Relaxed structures from a DFT study of the Σ33 (225)[1-10] symmetric tilt grain boundary in fcc Al

They can include metastable forms and reference structures, such as a clean host or a free molecule. Learned potentials proposed many of the starting structures, and made any amorphous part.

One form of the boundary (Al76), relaxed in r2SCAN:
76
Lattice="2.8246 0 0 0 16.2264 0 0 0 26.7873" pbc="T T T"
Al 2.118 1.809 0.339
Al 0.706 13.361 0.269
Al 0.706 6.465 0.475
Al 2.118 11.131 1.257
Al 2.118 4.278 1.502
Al 0.706 15.857 1.453
Al 0.706 8.86 2.084
Al 0.706 2.127 2.799
Al 2.118 13.613 2.771
Al 2.118 6.657 2.901
Al 0.706 11.15 3.668
Al 0.706 15.798 4.101
Al 2.118 4.244 4.155
Al 2.118 8.916 4.79
Al 2.118 1.687 5.234
Al 0.706 6.498 5.279
Al 0.706 13.303 5.275
Al 0.706 3.818 6.449
Al 0.706 10.772 6.448
Al 2.118 15.394 6.49
Al 0.706 1.298 7.647
Al 2.118 5.946 7.576
Al 0.706 8.297 7.644
Al 2.118 12.872 7.691
Al 2.118 3.422 8.815
Al 2.118 10.359 8.94
Al 0.706 15.019 8.891
Al 0.706 5.58 9.892
Al 2.118 0.95 10.061
Al 0.706 12.517 10.115
Al 2.118 7.889 10.317
Al 0.706 3.114 11.219
Al 2.118 14.702 11.309
Al 0.706 10.029 11.423
Al 2.118 5.31 12.246
Al 0.706 0.668 12.47
Al 2.118 12.221 12.524
Al 0.706 7.569 12.925
Al 2.118 2.865 13.663
Al 0.706 14.417 13.733
Al 2.118 9.761 13.869
Al 0.706 5.095 14.65
Al 2.118 0.37 14.847
Al 0.706 11.949 14.895
Al 2.118 7.366 15.478
Al 0.706 2.614 16.164
Al 2.118 14.1 16.193
Al 0.706 9.569 16.295
Al 2.118 5.076 17.062
Al 2.118 0.429 17.495
Al 0.706 11.982 17.548
Al 0.706 7.31 18.183
Al 0.706 14.539 18.628
Al 2.118 2.924 18.669
Al 2.118 9.728 18.673
Al 2.118 5.454 19.841
Al 2.118 12.409 19.843
Al 0.706 0.832 19.884
Al 2.118 7.929 21.038
Al 0.706 10.28 20.97
Al 2.118 14.929 21.041
Al 0.706 3.355 21.084
Al 0.706 12.804 22.209
Al 2.118 1.207 22.285
Al 0.706 5.867 22.334
Al 2.118 10.646 23.286
Al 2.118 3.709 23.508
Al 0.706 15.276 23.454
Al 0.706 8.337 23.711
Al 2.118 13.112 24.613
Al 0.706 1.524 24.703
Al 2.118 6.198 24.817
Al 0.706 10.916 25.64
Al 0.706 4.005 25.917
Al 2.118 15.559 25.863
Al 2.118 8.658 26.318

One form of the boundary (Al78), relaxed in r2SCAN:
78
Lattice="2.8246 0 0 0 16.2264 0 0 0 27.4222" pbc="T T T"
Al 1.412 7.049 0.023
Al 0 11.643 0.043
Al 1.412 0.303 1.125
Al 0 4.95 1.221
Al 1.412 9.543 1.255
Al 0 14.152 1.287
Al 1.412 2.831 2.388
Al 0 7.427 2.485
Al 1.412 12.044 2.535
Al 0 0.643 3.4
Al 1.412 5.295 3.662
Al 0 9.903 3.716
Al 1.412 14.527 3.83
Al 0 3.146 4.829
Al 1.412 7.759 4.96
Al 0 12.373 5.032
Al 1.412 0.916 5.684
Al 0 5.607 6.097
Al 1.412 10.227 6.157
Al 0 14.826 6.301
Al 1.412 3.421 7.361
Al 0 8.052 7.48
Al 1.412 12.645 7.567
Al 0 1.005 7.968
Al 0 5.494 8.81
Al 1.412 10.089 8.86
Al 0 14.676 8.993
Al 0 2.982 9.943
Al 1.412 7.554 10
Al 0 12.146 10.061
Al 1.412 0.573 10.265
Al 1.412 5.026 11.267
Al 0 9.607 11.287
Al 1.412 14.218 11.34
Al 1.412 2.516 12.465
Al 0 7.096 12.492
Al 1.412 11.685 12.499
Al 0 0.121 12.56
Al 1.412 9.177 13.734
Al 0 13.778 13.705
Al 0 4.584 13.754
Al 1.412 15.924 14.836
Al 0 11.276 14.932
Al 0 2.075 14.998
Al 1.412 6.684 14.966
Al 1.412 13.395 16.099
Al 1.412 4.183 16.246
Al 0 8.799 16.196
Al 0 15.583 17.111
Al 0 6.323 17.427
Al 1.412 10.932 17.373
Al 1.412 1.7 17.541
Al 0 13.08 18.54
Al 0 3.853 18.743
Al 1.412 8.467 18.671
Al 1.412 15.31 19.395
Al 0 10.62 19.808
Al 1.412 6 19.868
Al 0 1.4 20.012
Al 1.412 12.805 21.072
Al 0 8.174 21.191
Al 1.412 3.581 21.278
Al 0 15.221 21.679
Al 0 10.732 22.521
Al 1.412 6.137 22.572
Al 0 1.55 22.705
Al 1.412 8.672 23.711
Al 0 13.244 23.654
Al 0 4.081 23.773
Al 1.412 15.653 23.976
Al 0 6.619 24.998
Al 1.412 11.2 24.979
Al 1.412 2.008 25.051
Al 1.412 4.542 26.21
Al 0 9.13 26.203
Al 1.412 13.71 26.176
Al 0 16.105 26.271
Al 0 2.448 27.416

One form of the boundary (Al76), relaxed in r2SCAN:
76
Lattice="2.8246 0 0 0 16.2264 0 0 0 26.7921" pbc="T T T"
Al 0.706 2.503 0.596
Al 2.118 7.173 0.785
Al 0.706 11.845 0.883
Al 2.118 0.267 1.355
Al 0.706 4.959 1.943
Al 2.118 9.634 2.044
Al 0.706 14.303 2.27
Al 2.118 2.743 2.993
Al 0.706 7.419 3.181
Al 2.118 12.094 3.29
Al 0.706 0.563 3.971
Al 2.118 5.207 4.371
Al 0.706 9.88 4.461
Al 2.118 14.554 4.683
Al 0.706 3.017 5.436
Al 2.118 7.692 5.561
Al 0.706 12.341 5.639
Al 2.118 0.907 6.672
Al 0.706 5.488 6.861
Al 2.118 10.138 6.918
Al 0.706 14.762 7.049
Al 0.706 2.945 8.189
Al 2.118 7.575 8.224
Al 0.706 12.218 8.25
Al 0.706 0.472 9.393
Al 2.118 5.041 9.368
Al 0.706 9.69 9.361
Al 2.118 14.352 9.361
Al 0.706 7.172 10.611
Al 2.118 11.813 10.567
Al 2.118 2.527 10.694
Al 0.706 13.978 11.653
Al 0.706 4.675 11.835
Al 2.118 9.331 11.773
Al 2.118 0.057 12.097
Al 0.706 11.511 12.938
Al 2.118 6.853 13.021
Al 0.706 2.192 13.196
Al 2.118 13.723 13.992
Al 0.706 9.053 14.181
Al 2.118 4.382 14.279
Al 0.706 15.96 14.751
Al 2.118 11.268 15.339
Al 0.706 6.592 15.44
Al 2.118 1.923 15.666
Al 0.706 13.483 16.389
Al 2.118 8.808 16.577
Al 0.706 4.132 16.686
Al 2.118 15.663 17.368
Al 0.706 11.019 17.767
Al 2.118 6.346 17.857
Al 0.706 1.673 18.079
Al 2.118 13.209 18.832
Al 2.118 3.885 19.035
Al 0.706 8.535 18.957
Al 0.706 15.319 20.068
Al 0.706 6.088 20.314
Al 2.118 10.739 20.258
Al 2.118 1.465 20.445
Al 2.118 4.008 21.647
Al 0.706 8.652 21.62
Al 2.118 13.281 21.585
Al 0.706 1.875 22.757
Al 2.118 6.537 22.757
Al 0.706 11.186 22.764
Al 2.118 15.755 22.79
Al 0.706 4.414 23.963
Al 2.118 9.055 24.007
Al 0.706 13.7 24.09
Al 2.118 2.249 25.049
Al 0.706 6.895 25.169
Al 2.118 11.551 25.231
Al 0.706 16.169 25.493
Al 2.118 4.716 26.334
Al 0.706 9.373 26.417
Al 2.118 14.034 26.593

One form of the boundary (Al78), relaxed in r2SCAN:
78
Lattice="2.8246 0 0 0 16.2264 0 0 0 27.6031" pbc="T T T"
Al 0 13.238 0.133
Al 1.412 1.62 0.313
Al 0 6.247 0.473
Al 1.412 11.032 1.155
Al 0 15.67 1.541
Al 1.412 4.066 1.637
Al 0 8.77 1.998
Al 1.412 13.475 2.609
Al 0 1.907 2.764
Al 1.412 6.533 2.872
Al 0 11.204 3.597
Al 0 4.39 4.146
Al 1.412 15.934 4.124
Al 1.412 8.954 4.335
Al 0 13.511 5.063
Al 0 1.848 5.461
Al 1.412 6.517 5.527
Al 1.412 11.258 6.212
Al 1.412 3.954 6.606
Al 0 8.826 6.657
Al 0 15.61 6.712
Al 0 6.088 7.81
Al 1.412 1.467 7.908
Al 0 13.067 7.905
Al 1.412 8.237 8.881
Al 0 3.592 9.052
Al 0 10.589 9.188
Al 1.412 15.188 9.158
Al 1.412 5.737 10.178
Al 0 1.109 10.355
Al 1.412 12.713 10.428
Al 0 7.966 11.169
Al 1.412 3.264 11.492
Al 0 14.874 11.634
Al 1.412 10.27 11.788
Al 0 5.459 12.554
Al 1.412 0.812 12.829
Al 0 12.433 12.945
Al 1.412 7.711 13.478
Al 0 2.988 13.934
Al 1.412 14.607 14.114
Al 0 9.979 14.274
Al 1.412 5.194 14.956
Al 0 0.556 15.342
Al 1.412 12.16 15.438
Al 0 7.456 15.8
Al 1.412 2.751 16.411
Al 0 14.319 16.565
Al 1.412 9.694 16.674
Al 0 5.022 17.399
Al 1.412 0.293 17.926
Al 0 11.836 17.947
Al 1.412 7.273 18.137
Al 0 2.715 18.865
Al 1.412 9.709 19.328
Al 0 14.378 19.263
Al 1.412 4.969 20.014
Al 1.412 12.272 20.407
Al 0 0.616 20.514
Al 0 7.401 20.459
Al 0 10.139 21.612
Al 0 3.159 21.707
Al 1.412 14.759 21.709
Al 1.412 7.99 22.683
Al 0 12.635 22.853
Al 1.412 1.038 22.959
Al 0 5.638 22.99
Al 1.412 10.489 23.98
Al 1.412 3.513 24.229
Al 0 15.117 24.157
Al 0 8.26 24.97
Al 1.412 12.963 25.294
Al 0 1.353 25.436
Al 1.412 5.956 25.589
Al 0 10.768 26.356
Al 1.412 15.415 26.631
Al 0 3.793 26.746
Al 1.412 8.515 27.28

The cleaved cell (Al76), relaxed in r2SCAN with forces of up to 0.11 eV/Å left:
76
Lattice="2.8246 0 0 0 16.2264 0 0 0 39.7873" pbc="T T F"
Al 2.122 4.039 6.564
Al 0.71 15.572 6.905
Al 0.71 6.193 7.562
Al 2.122 1.558 7.841
Al 0.71 13.122 8.196
Al 2.122 8.363 8.567
Al 0.71 3.761 8.999
Al 2.122 15.331 9.319
Al 0.71 10.614 9.432
Al 2.122 5.944 10.02
Al 0.71 1.321 10.329
Al 2.122 12.849 10.596
Al 0.71 8.152 11.022
Al 2.122 3.5 11.44
Al 0.71 15.076 11.721
Al 2.122 10.384 11.935
Al 0.71 5.699 12.479
Al 2.122 1.06 12.808
Al 0.71 12.613 13.027
Al 2.122 7.9 13.473
Al 0.71 3.229 13.918
Al 2.122 14.817 14.159
Al 0.71 10.118 14.364
Al 2.122 5.416 14.94
Al 0.71 0.792 15.256
Al 2.122 12.338 15.427
Al 0.71 7.604 15.929
Al 2.122 2.965 16.421
Al 0.71 14.541 16.59
Al 2.122 9.837 16.777
Al 0.71 5.153 17.438
Al 2.122 0.493 17.679
Al 0.71 12.053 17.78
Al 2.122 7.4 18.402
Al 0.71 2.688 19.019
Al 2.122 14.206 19.069
Al 0.71 9.634 19.163
Al 2.122 5.085 19.905
Al 2.122 0.539 20.373
Al 0.71 12.047 20.428
Al 0.71 7.317 21.015
Al 2.122 9.725 21.519
Al 0.71 14.637 21.502
Al 2.122 3.028 21.622
Al 2.122 12.481 22.704
Al 0.71 0.908 22.796
Al 2.122 5.607 22.816
Al 0.71 10.33 23.755
Al 2.122 14.986 23.942
Al 0.71 3.44 24.048
Al 2.122 8.033 24.316
Al 0.71 12.811 25.072
Al 2.122 1.254 25.238
Al 0.71 5.879 25.393
Al 2.122 10.576 26.082
Al 0.71 15.302 26.375
Al 2.122 3.719 26.546
Al 0.71 8.321 26.876
Al 2.122 13.078 27.435
Al 0.71 1.522 27.675
Al 2.122 6.148 27.906
Al 0.71 10.822 28.444
Al 2.122 15.545 28.831
Al 0.71 3.966 29.053
Al 2.122 8.602 29.406
Al 0.71 13.29 29.84
Al 2.122 1.749 30.107
Al 0.71 6.391 30.377
Al 2.122 11.064 30.83
Al 0.71 15.759 31.333
Al 2.122 4.194 31.548
Al 0.71 8.827 31.901
Al 2.122 13.517 32.266
Al 0.71 2.018 32.513
Al 2.122 6.62 32.818
Al 0.71 11.312 33.223

The cleaved cell (Al76), relaxed in r2SCAN with forces of up to 0.11 eV/Å left:
76
Lattice="2.8246 0 0 0 16.2264 0 0 0 39.7873" pbc="T T F"
Al 2.14 3.835 6.965
Al 0.728 15.386 7.304
Al 2.14 10.695 7.619
Al 0.728 5.997 7.959
Al 2.14 1.37 8.215
Al 0.728 12.919 8.521
Al 2.14 8.221 8.851
Al 0.728 3.578 9.388
Al 2.14 15.145 9.703
Al 0.728 10.447 10.013
Al 2.14 5.789 10.398
Al 0.728 1.145 10.701
Al 2.14 12.696 10.994
Al 0.728 8.006 11.364
Al 2.14 3.347 11.819
Al 0.728 14.918 12.119
Al 2.14 10.222 12.426
Al 0.728 5.552 12.849
Al 2.14 0.906 13.174
Al 0.728 12.458 13.437
Al 2.14 7.755 13.833
Al 0.728 3.091 14.277
Al 2.14 14.667 14.541
Al 0.728 9.957 14.826
Al 2.14 5.284 15.291
Al 0.728 0.651 15.612
Al 2.14 12.188 15.845
Al 0.728 7.483 16.304
Al 2.14 2.841 16.773
Al 0.728 14.394 16.979
Al 2.14 9.706 17.233
Al 0.728 5.053 17.767
Al 2.14 0.357 18.017
Al 0.728 11.917 18.21
Al 2.14 7.319 18.786
Al 0.728 2.543 19.321
Al 2.14 14.071 19.463
Al 0.728 9.542 19.646
Al 2.14 4.982 20.19
Al 2.14 0.358 20.696
Al 0.728 11.978 20.887
Al 0.728 7.28 21.394
Al 2.14 2.837 21.825
Al 0.728 14.502 21.93
Al 2.14 9.782 22.03
Al 2.14 5.35 22.937
Al 0.728 0.779 23.104
Al 2.14 12.395 23.23
Al 2.14 7.873 24.011
Al 0.728 3.305 24.236
Al 0.728 10.291 24.444
Al 2.14 14.931 24.368
Al 0.728 5.836 25.357
Al 2.14 1.241 25.518
Al 0.728 12.855 25.625
Al 0.728 8.374 26.483
Al 2.14 3.782 26.664
Al 0.728 15.414 26.788
Al 2.14 10.775 26.875
Al 2.14 6.307 27.765
Al 0.728 1.719 27.932
Al 2.14 13.344 28.013
Al 2.14 8.859 28.952
Al 0.728 4.256 29.123
Al 2.14 15.887 29.242
Al 0.728 11.261 29.3
Al 0.728 6.769 30.171
Al 2.14 2.164 30.353
Al 0.728 13.779 30.412
Al 0.728 9.323 31.422
Al 2.14 4.706 31.585
Al 0.728 0.079 31.717
Al 2.14 11.689 31.722
Al 2.14 7.244 32.561
Al 0.728 2.626 32.754
Al 2.14 14.176 32.822

The cleaved cell (Al76), relaxed in r2SCAN under constraints:
76
Lattice="2.8246 0 0 0 16.2264 0 0 0 39.7873" pbc="T T F"
Al 2.118 3.918 6.604
Al 0.706 15.503 6.907
Al 0.706 6.065 7.596
Al 2.118 1.468 7.885
Al 0.706 13.044 8.161
Al 2.118 8.251 8.529
Al 0.706 3.655 9.056
Al 2.118 15.248 9.323
Al 0.706 10.516 9.358
Al 2.118 5.826 10.063
Al 0.706 1.23 10.378
Al 2.118 12.762 10.552
Al 0.706 8.046 10.967
Al 2.118 3.393 11.522
Al 0.706 14.988 11.721
Al 2.118 10.291 11.85
Al 0.706 5.569 12.559
Al 2.118 0.964 12.861
Al 0.706 12.519 12.97
Al 2.118 7.806 13.375
Al 0.706 3.114 14.056
Al 2.118 14.702 14.145
Al 0.706 10.029 14.26
Al 2.118 5.31 15.083
Al 0.706 0.668 15.306
Al 2.118 12.221 15.36
Al 0.706 7.569 15.761
Al 2.118 2.865 16.499
Al 0.706 14.417 16.569
Al 2.118 9.761 16.705
Al 0.706 5.095 17.487
Al 2.118 0.37 17.683
Al 0.706 11.949 17.732
Al 2.118 7.366 18.314
Al 0.706 2.614 19.001
Al 2.118 14.1 19.029
Al 0.706 9.569 19.131
Al 2.118 5.076 19.898
Al 2.118 0.429 20.331
Al 0.706 11.982 20.385
Al 0.706 7.31 21.02
Al 2.118 2.924 21.505
Al 2.118 9.728 21.509
Al 0.706 14.539 21.464
Al 0.706 0.832 22.72
Al 2.118 5.454 22.678
Al 2.118 12.409 22.679
Al 0.706 10.28 23.806
Al 0.706 3.355 23.921
Al 2.118 7.929 23.874
Al 2.118 14.929 23.877
Al 0.706 12.804 25.045
Al 2.118 1.207 25.121
Al 0.706 5.867 25.17
Al 2.118 10.646 26.122
Al 2.118 3.709 26.344
Al 0.706 15.276 26.291
Al 0.706 8.337 26.547
Al 2.118 13.112 27.449
Al 0.706 1.529 27.544
Al 2.118 6.183 27.676
Al 0.706 10.878 28.45
Al 2.118 15.58 28.755
Al 0.706 4.004 28.852
Al 2.118 8.623 29.198
Al 0.706 13.343 29.83
Al 2.118 1.796 29.971
Al 0.706 6.426 30.172
Al 2.118 11.099 30.805
Al 0.706 15.812 31.262
Al 2.118 4.247 31.357
Al 0.706 8.843 31.731
Al 2.118 13.56 32.244
Al 0.706 2.097 32.375
Al 2.118 6.646 32.633
Al 0.706 11.322 33.183

The cleaved cell (Al76), relaxed in r2SCAN under constraints:
76
Lattice="2.8246 0 0 0 16.2264 0 0 0 39.7873" pbc="T T F"
Al 0.706 15.551 6.422
Al 0.706 6.047 7.105
Al 2.119 1.474 7.464
Al 0.706 13.058 7.666
Al 2.119 8.229 8.055
Al 0.706 3.642 8.435
Al 2.119 15.254 8.833
Al 0.706 10.509 8.864
Al 2.119 5.811 9.562
Al 0.706 1.222 9.919
Al 2.119 12.76 10.055
Al 0.706 8.03 10.48
Al 2.119 3.4 10.983
Al 0.706 14.983 11.219
Al 2.119 10.287 11.346
Al 0.706 5.555 12.05
Al 2.119 0.97 12.371
Al 0.706 12.51 12.474
Al 2.119 7.797 12.881
Al 0.706 3.114 13.555
Al 2.119 14.702 13.645
Al 0.706 10.029 13.759
Al 2.119 5.31 14.582
Al 0.706 0.668 14.805
Al 2.119 12.221 14.859
Al 0.706 7.569 15.26
Al 2.119 2.865 15.999
Al 0.706 14.417 16.068
Al 2.119 9.761 16.205
Al 0.706 5.095 16.986
Al 2.119 0.37 17.182
Al 0.706 11.949 17.231
Al 2.119 7.366 17.814
Al 0.706 2.614 18.5
Al 2.119 14.1 18.528
Al 0.706 9.569 18.631
Al 2.119 5.076 19.397
Al 2.119 0.429 19.831
Al 0.706 11.982 19.884
Al 0.706 7.31 20.519
Al 2.119 2.924 21.005
Al 2.119 9.728 21.008
Al 0.706 14.539 20.964
Al 0.706 0.832 22.219
Al 2.119 5.454 22.177
Al 2.119 12.409 22.178
Al 0.706 10.28 23.306
Al 0.706 3.355 23.42
Al 2.119 7.929 23.374
Al 2.119 14.929 23.377
Al 0.706 12.804 24.545
Al 2.119 1.207 24.621
Al 0.706 5.867 24.67
Al 2.119 10.646 25.621
Al 2.119 3.709 25.844
Al 0.706 15.276 25.79
Al 0.706 8.337 26.046
Al 2.119 13.112 26.949
Al 0.706 1.516 27.049
Al 2.119 6.205 27.165
Al 0.706 10.913 27.967
Al 0.706 4.001 28.274
Al 2.119 15.586 28.269
Al 2.119 8.656 28.718
Al 0.706 13.392 29.351
Al 2.119 1.806 29.493
Al 0.706 6.465 29.644
Al 2.119 11.135 30.327
Al 2.119 4.288 30.651
Al 0.706 15.877 30.813
Al 0.706 8.87 31.288
Al 2.119 13.617 31.767
Al 0.706 2.215 31.939
Al 2.119 6.631 32.104
Al 0.706 11.371 32.7
Al 2.119 4.194 33.365
